Relaxed structures: Na3CaYSe4

One point defect at a time was put into Na3CaYSe4: Ca-on-Na antisite; Y vacancy; Ca-on-Y antisite. The perfect cell has 36 atoms. Its lattice was held, and the atoms relaxed.

Na3CaYSe4 (P-43m), relaxed in r2SCAN (VASP):
{"group": "P-43m", "cell": {"a": 6.519}, "sites": [["Ca", "1a", 0, 0, 0], ["Na", "3d", 0, 0, 0.5], ["Se", "4e", 0.2534, 0.2534, 0.7466], ["Y", "1b", 0.5, 0.5, 0.5]]}

A neutral Ca-on-Na antisite in Na3CaYSe4 (P-43m), 36-atom cell, relaxed in r2SCAN (VASP):
{"group": "I-42m", "cell": {"a": 13.039, "c": 13.039}, "sites": [["Ca", "2a", 0, 0, 0], ["Ca", "4d", 0, 0.5, 0.25], ["Ca", "4e", 0, 0, 0.2616], ["Na", "2b", 0, 0, 0.5], ["Na", "4c", 0, 0.5, 0], ["Na", "16j", 0.0033, 0.2502, 0.2525], ["Se", "8i", 0.1245, 0.1245, 0.8736], ["Se", "8i", 0.1279, 0.1279, 0.3809], ["Se", "16j", 0.1265, 0.3731, 0.124], ["Y", "8i", 0.2492, 0.2492, 0.0029]]}

A neutral Ca-on-Na antisite in Na3CaYSe4 (P-43m), 36-atom cell, relaxed in PBE (Quantum ESPRESSO):
{"group": "I-42m", "cell": {"a": 13.122, "c": 13.122}, "sites": [["Ca", "2a", 0, 0, 0], ["Ca", "4d", 0, 0.5, 0.25], ["Ca", "4e", 0, 0, 0.2614], ["Na", "2b", 0, 0, 0.5], ["Na", "4c", 0, 0.5, 0], ["Na", "16j", 0.0033, 0.25, 0.2521], ["Se", "8i", 0.1243, 0.1243, 0.8752], ["Se", "8i", 0.1282, 0.1282, 0.3811], ["Se", "16j", 0.1269, 0.373, 0.6239], ["Y", "8i", 0.2495, 0.2495, 0.0034]]}

A neutral Y vacancy in Na3CaYSe4 (P-43m), 36-atom cell, spin-polarized, relaxed in r2SCAN (VASP):
{"group": "I-43m", "cell": {"a": 13.039}, "sites": [["Ca", "8c", 0.2281, 0.2281, 0.7719], ["Na", "24g", 0.012, 0.2627, 0.2627], ["Se", "8c", 0.1488, 0.1488, 0.1488], ["Se", "24g", 0.1133, 0.1133, 0.6331], ["Y", "6b", 0, 0, 0.5]]}

A neutral Y vacancy in Na3CaYSe4 (P-43m), 36-atom cell, spin-polarized, relaxed in PBE (Quantum ESPRESSO):
{"group": "I-43m", "cell": {"a": 13.122}, "sites": [["Ca", "8c", 0.2244, 0.2244, 0.7756], ["Na", "24g", 0.0141, 0.2655, 0.2655], ["Se", "8c", 0.1535, 0.1535, 0.1535], ["Se", "24g", 0.111, 0.111, 0.6354], ["Y", "6b", 0, 0, 0.5]]}

A neutral Ca-on-Y antisite in Na3CaYSe4 (P-43m), 36-atom cell, spin-polarized, relaxed in r2SCAN (VASP):
{"group": "I-43m", "cell": {"a": 13.039}, "sites": [["Ca", "2a", 0, 0, 0], ["Ca", "8c", 0.2459, 0.2459, 0.7541], ["Na", "24g", 0.0033, 0.2528, 0.2528], ["Se", "8c", 0.1299, 0.1299, 0.1299], ["Se", "24g", 0.1209, 0.1209, 0.6255], ["Y", "6b", 0, 0, 0.5]]}

A neutral Ca-on-Y antisite in Na3CaYSe4 (P-43m), 36-atom cell, spin-polarized, relaxed in PBE (Quantum ESPRESSO):
{"group": "I-43m", "cell": {"a": 13.122}, "sites": [["Ca", "2a", 0, 0, 0], ["Ca", "8c", 0.2461, 0.2461, 0.7539], ["Na", "24g", 0.0035, 0.2527, 0.2527], ["Se", "8c", 0.13, 0.13, 0.13], ["Se", "24g", 0.1206, 0.1206, 0.6254], ["Y", "6b", 0, 0, 0.5]]}
